Relaxed crystal structures

SnV2O7 (Pa-3), relaxed in r2SCAN:
{"group": "Pa-3", "cell": {"a": 8.77}, "sites": [["Sn", "4a", 0, 0, 0], ["V", "8c", 0.3839, 0.3839, 0.3839], ["O", "4b", 0.5, 0.5, 0.5], ["O", "24d", 0.0616, 0.7011, 0.4033]]}

AgCdVO4 (Pnma), relaxed in r2SCAN:
{"group": "Pnma", "cell": {"a": 9.849, "b": 6.988, "c": 5.445}, "sites": [["Cd", "4a", 0, 0, 0], ["Ag", "4c", 0.3504, 0.25, 1.0039], ["V", "4c", 0.1783, 0.25, 0.4894], ["O", "8d", 0.117, 0.0536, 0.3456], ["O", "4c", 0.3558, 0.25, 0.4444], ["O", "4c", 0.1256, 0.25, 0.794]]}

AgVWO6 (P-1), relaxed in r2SCAN:
{"group": "P-1", "cell": {"a": 5.111, "b": 7.292, "c": 7.258, "alpha": 90.08, "beta": 111.18, "gamma": 69.09}, "sites": [["Ag", "2i", 0.0099, 0.7392, -0.0148], ["V", "2i", 0.369, 0.6564, 0.6319], ["W", "2i", 0.3551, 0.1631, 0.633], ["O", "2i", 0.043, 0.7394, 0.6709], ["O", "2i", 0.0427, 0.2411, 0.7031], ["O", "2i", 0.6384, 0.5903, 0.8532], ["O", "2i", 0.659, 0.0862, 0.8638], ["O", "2i", 0.6152, 0.5966, 0.4425], ["O", "2i", 0.6128, 0.0961, 0.4398]]}

LiVMoO6 (P-1), relaxed in r2SCAN:
{"group": "P-1", "cell": {"a": 5.018, "b": 7.21, "c": 6.677, "alpha": 90.36, "beta": 110.69, "gamma": 69.13}, "sites": [["Li", "2i", 0.0282, 0.7229, -0.0117], ["V", "2i", 0.384, 0.6535, 0.6534], ["Mo", "2i", 0.3634, 0.1616, 0.6541], ["O", "2i", 0.0533, 0.7352, 0.6942], ["O", "2i", 0.0518, 0.2397, 0.732], ["O", "2i", 0.662, 0.5816, 0.8873], ["O", "2i", 0.6739, 0.0924, 0.8917], ["O", "2i", 0.6192, 0.5949, 0.4418], ["O", "2i", 0.6149, 0.0955, 0.4315]]}

Ag2Cd2InV3O12 (Cc), relaxed in r2SCAN:
{"group": "Cc", "cell": {"a": 12.434, "b": 13.501, "c": 7.016, "beta": 112.97}, "sites": [["Ag", "4a", 0, 0.9989, 0.25], ["Ag", "4a", 0.4909, 0.0015, -0.0134], ["Cd", "4a", -0.0034, 0.2776, 0.2339], ["In", "4a", 0.2888, 0.6587, 0.3647], ["Cd", "4a", 0.7093, 0.6522, 0.1176], ["V", "4a", 0.001, 0.7003, 0.2367], ["V", "4a", 0.2219, 0.8853, 0.1117], ["V", "4a", 0.7714, 0.8933, 0.3655], ["O", "4a", 0.4562, 0.7267, 0.5132], ["O", "4a", 0.5375, 0.7315, 0.9583], ["O", "4a", 0.1099, 0.623, 0.2315], ["O", "4a", 0.8967, 0.6196, 0.2337], ["O", "4a", 0.336, 0.6688, 0.0999], ["O", "4a", 0.6533, 0.6743, 0.38], ["O", "4a", 0.1289, 0.4087, 0.3122], ["O", "4a", 0.8646, 0.4046, 0.155], ["O", "4a", 0.2178, 0.8101, 0.3076], ["O", "4a", 0.7846, 0.8258, 0.1694], ["O", "4a", 0.3448, 0.507, 0.3919], ["O", "4a", 0.647, 0.4943, 0.1069]]}

Ag2Cd2InV3O12 (C2), no spin, relaxed in r2SCAN:
{"group": "C2", "cell": {"a": 12.453, "b": 13.451, "c": 7.02, "beta": 112.93}, "sites": [["Ag", "2a", 0, 0.999, 0], ["Ag", "2b", 0, -0.0023, 0.5], ["Ag", "4c", 0.5013, 0.0009, 0.7502], ["Cd", "2a", 0, 0.2792, 0], ["Cd", "2b", 0, 0.7248, 0.5], ["Cd", "4c", 0.7095, 0.3497, 0.3755], ["In", "4c", 0.2877, 0.6618, 0.1195], ["V", "2a", 0, 0.701, 0], ["V", "2b", 0, 0.2978, 0.5], ["V", "4c", 0.2262, 0.8937, 0.8726], ["V", "4c", 0.7749, 0.1147, 0.6246], ["O", "4c", 0.4568, 0.7266, 0.2728], ["O", "4c", 0.5385, 0.2709, 0.2194], ["O", "4c", 0.1095, 0.6222, 1.0009], ["O", "4c", 0.8972, 0.377, 0.5081], ["O", "4c", 0.3334, 0.6807, 0.8557], ["O", "4c", 0.6509, 0.3383, 0.6384], ["O", "4c", 0.132, 0.4077, 0.0865], ["O", "4c", 0.8677, 0.5941, 0.4286], ["O", "4c", 0.2191, 0.8171, 0.0639], ["O", "4c", 0.7846, 0.182, 0.4242], ["O", "4c", 0.3407, 0.5091, 0.1289], ["O", "4c", 0.6444, 0.5069, 0.3459]]}

Ag2Hg2InV3O12 (Cc), relaxed in r2SCAN:
{"group": "Cc", "cell": {"a": 12.534, "b": 13.771, "c": 7.049, "beta": 113.97}, "sites": [["Ag", "4a", 0, 0.9987, 0.25], ["Ag", "4a", 0.4992, 0.0028, -0.0368], ["Hg", "4a", -0.0068, 0.2813, 0.2153], ["In", "4a", 0.2894, 0.6569, 0.3533], ["Hg", "4a", 0.7117, 0.6491, 0.1134], ["V", "4a", 0.0025, 0.7004, 0.2223], ["V", "4a", 0.2189, 0.883, 0.1051], ["V", "4a", 0.7713, 0.8986, 0.3507], ["O", "4a", 0.4552, 0.7259, 0.5036], ["O", "4a", 0.5412, 0.7326, 0.9457], ["O", "4a", 0.1092, 0.6246, 0.2137], ["O", "4a", 0.8988, 0.6199, 0.2191], ["O", "4a", 0.3287, 0.6653, 0.0828], ["O", "4a", 0.6464, 0.672, 0.3669], ["O", "4a", 0.1281, 0.4172, 0.2846], ["O", "4a", 0.8613, 0.405, 0.1481], ["O", "4a", 0.2181, 0.8047, 0.294], ["O", "4a", 0.7883, 0.8343, 0.1584], ["O", "4a", 0.3479, 0.5091, 0.3871], ["O", "4a", 0.6452, 0.4877, 0.1146]]}

AgHgVO4 (Pnma), relaxed in r2SCAN:
{"group": "Pnma", "cell": {"a": 10.214, "b": 7.167, "c": 5.448}, "sites": [["Hg", "4a", 0, 0, 0], ["Ag", "4c", 0.3469, 0.25, -0.0221], ["V", "4c", 0.1722, 0.25, 0.4562], ["O", "8d", 0.1077, 0.0505, 0.3233], ["O", "4c", 0.3386, 0.25, 0.4052], ["O", "4c", 0.1379, 0.25, 0.761]]}

AgHgVO4 (C2/c), relaxed in r2SCAN:
{"group": "C2/c", "cell": {"a": 6.927, "b": 10.1, "c": 6.612, "beta": 118.26}, "sites": [["Ag", "4e", 0, 0.0318, 0.25], ["Hg", "4e", 0, 0.7213, 0.25], ["V", "4e", 0, 0.3777, 0.25], ["O", "8f", 0.0675, 0.27, 0.0833], ["O", "8f", 0.2137, 0.4759, 0.4126]]}

Ag2Mg2AlV3O12 (Cc), relaxed in PBEsol:
{"group": "Cc", "cell": {"a": 11.671, "b": 12.675, "c": 6.696, "beta": 110.93}, "sites": [["Ag", "4a", 0, 0.9925, 0.255], ["Ag", "4a", 0.4947, 0.0027, -0.0076], ["Mg", "4a", -0.0036, 0.2655, 0.2413], ["Al", "4a", 0.2916, 0.664, 0.3782], ["Mg", "4a", 0.7088, 0.6601, 0.1191], ["V", "4a", 0.0033, 0.7063, 0.2444], ["V", "4a", 0.2279, 0.8833, 0.1151], ["V", "4a", 0.7688, 0.8929, 0.3761], ["O", "4a", 0.4536, 0.7195, 0.5055], ["O", "4a", 0.5339, 0.722, 0.9752], ["O", "4a", 0.1246, 0.627, 0.2542], ["O", "4a", 0.8903, 0.6215, 0.2319], ["O", "4a", 0.3325, 0.67, 0.1237], ["O", "4a", 0.6572, 0.6796, 0.376], ["O", "4a", 0.1186, 0.4019, 0.3224], ["O", "4a", 0.8782, 0.3959, 0.1559], ["O", "4a", 0.2237, 0.807, 0.3285], ["O", "4a", 0.783, 0.8251, 0.1609], ["O", "4a", 0.3364, 0.5183, 0.4057], ["O", "4a", 0.6575, 0.5041, 0.1055]]}

AgCdIn2V3O12 (C2/c), relaxed in r2SCAN:
{"group": "C2/c", "cell": {"a": 12.708, "b": 13.336, "c": 6.976, "beta": 113.07}, "sites": [["Ag", "4b", 0, 0.5, 0], ["Cd", "4e", 0, 0.2616, 0.25], ["In", "8f", 0.2869, 0.6565, 0.3765], ["V", "4e", 0, 0.7067, 0.25], ["V", "8f", 0.2388, 0.8881, 0.1273], ["O", "8f", 0.4557, 0.7211, 0.5267], ["O", "8f", 0.1051, 0.6285, 0.246], ["O", "8f", 0.3307, 0.6709, 0.1119], ["O", "8f", 0.1208, 0.3991, 0.3211], ["O", "8f", 0.224, 0.8153, 0.3264], ["O", "8f", 0.3168, 0.5027, 0.3802]]}

AgMgIn2V3O12 (C2/c), relaxed in PBEsol:
{"group": "C2/c", "cell": {"a": 12.152, "b": 13.187, "c": 6.914, "beta": 112.18}, "sites": [["Ag", "4b", 0, 0.5, 0], ["Mg", "4e", 0, 0.2676, 0.25], ["In", "8f", 0.2967, 0.6551, 0.3845], ["V", "4e", 0, 0.6977, 0.25], ["V", "8f", 0.2316, 0.8833, 0.1173], ["O", "8f", 0.4643, 0.7337, 0.52], ["O", "8f", 0.1108, 0.6164, 0.2606], ["O", "8f", 0.3451, 0.6754, 0.1219], ["O", "8f", 0.1224, 0.3906, 0.3375], ["O", "8f", 0.2154, 0.8114, 0.3196], ["O", "8f", 0.326, 0.4994, 0.3885]]}

Ag2Cd2AlV3O12 (Cc), relaxed in PBEsol:
{"group": "Cc", "cell": {"a": 12.167, "b": 13.097, "c": 6.764, "beta": 112.25}, "sites": [["Ag", "4a", 0, 0.9929, 0.25], ["Ag", "4a", 0.5076, 0.0086, -0.031], ["Cd", "4a", -0.0042, 0.2729, 0.2062], ["Al", "4a", 0.2976, 0.6616, 0.3545], ["Cd", "4a", 0.7262, 0.65, 0.1164], ["V", "4a", 0.0161, 0.7084, 0.2192], ["V", "4a", 0.2316, 0.8836, 0.1058], ["V", "4a", 0.7732, 0.9003, 0.3469], ["O", "4a", 0.4545, 0.7165, 0.488], ["O", "4a", 0.544, 0.7156, 0.9386], ["O", "4a", 0.1338, 0.6345, 0.2216], ["O", "4a", 0.9156, 0.6209, 0.2261], ["O", "4a", 0.3293, 0.6638, 0.0917], ["O", "4a", 0.6601, 0.679, 0.3708], ["O", "4a", 0.1264, 0.4134, 0.2796], ["O", "4a", 0.8732, 0.4092, 0.1313], ["O", "4a", 0.2417, 0.8013, 0.3111], ["O", "4a", 0.7915, 0.8356, 0.1393], ["O", "4a", 0.3417, 0.521, 0.3824], ["O", "4a", 0.6527, 0.492, 0.1179]]}

TlVMoO6 (P-1), relaxed in PBEsol:
{"group": "P-1", "cell": {"a": 5.138, "b": 7.28, "c": 8.138, "alpha": 92.1, "beta": 105.76, "gamma": 68.22}, "sites": [["Tl", "2i", 0.0493, 0.7172, -0.0452], ["V", "2i", 0.3556, 0.6664, 0.6159], ["Mo", "2i", 0.3693, 0.1652, 0.6352], ["O", "2i", 0.0055, 0.743, 0.6122], ["O", "2i", 0.0896, 0.261, 0.7283], ["O", "2i", 0.5328, 0.626, 0.818], ["O", "2i", 0.672, 0.088, 0.8113], ["O", "2i", 0.5928, 0.6013, 0.445], ["O", "2i", 0.6251, 0.0875, 0.4383]]}

Ca2Ag2InV3O12 (Cc), relaxed in r2SCAN:
{"group": "Cc", "cell": {"a": 12.822, "b": 13.581, "c": 7.009, "beta": 114.54}, "sites": [["Ag", "4a", 0, 0.9948, 0.25], ["Ag", "4a", 0.5029, 0.0063, -0.0255], ["Ca", "4a", -0.0063, 0.2792, 0.2216], ["In", "4a", 0.2885, 0.6602, 0.362], ["Ca", "4a", 0.7197, 0.6504, 0.1367], ["V", "4a", 0.0075, 0.703, 0.238], ["V", "4a", 0.2184, 0.8859, 0.1133], ["V", "4a", 0.7708, 0.8962, 0.3618], ["O", "4a", 0.4531, 0.727, 0.5098], ["O", "4a", 0.5467, 0.7264, 0.956], ["O", "4a", 0.1118, 0.6278, 0.2173], ["O", "4a", 0.911, 0.623, 0.2557], ["O", "4a", 0.3335, 0.6682, 0.0954], ["O", "4a", 0.6486, 0.6753, 0.3831], ["O", "4a", 0.1304, 0.4108, 0.2989], ["O", "4a", 0.8551, 0.407, 0.1454], ["O", "4a", 0.2236, 0.8118, 0.3168], ["O", "4a", 0.7849, 0.8273, 0.1694], ["O", "4a", 0.3434, 0.5091, 0.3964], ["O", "4a", 0.6445, 0.494, 0.1058]]}

AgHgVO4 (Fdd2), relaxed in r2SCAN:
{"group": "Fdd2", "cell": {"a": 6.963, "b": 11.579, "c": 10.094}, "sites": [["V", "8a", 0, 0, 0], ["Ag", "8a", 0, 0, 0.3397], ["Hg", "8a", 0, 0, 0.6502], ["O", "16b", 0.1384, 0.0869, 0.8941], ["O", "16b", 0.8573, 0.0782, 0.1005]]}

AgHgVO4 (Imma), relaxed in r2SCAN:
{"group": "Imma", "cell": {"a": 6.865, "b": 7.269, "c": 8.089}, "sites": [["Hg", "4a", 0, 0, 0], ["Ag", "4d", 0.25, 0.25, 0.75], ["V", "4e", 0, 0.25, 0.3669], ["O", "8h", 0, 0.049, 0.2481], ["O", "8i", 0.298, 0.25, 0.0128]]}

AgHgVO4 (P21/c), relaxed in r2SCAN:
{"group": "P2_1/c", "cell": {"a": 7.65, "b": 6.956, "c": 7.726, "beta": 98.26}, "sites": [["Ag", "4e", 0.0881, 0.1103, 0.3442], ["Hg", "4e", 0.3974, 0.1315, 0.6547], ["V", "4e", 0.2531, 0.6246, 0.4946], ["O", "4e", 0.0719, 0.7377, 0.9781], ["O", "4e", 0.2284, 0.0211, 0.808], ["O", "4e", 0.2755, 0.0096, 0.1794], ["O", "4e", 0.4451, 0.732, 0.0159]]}
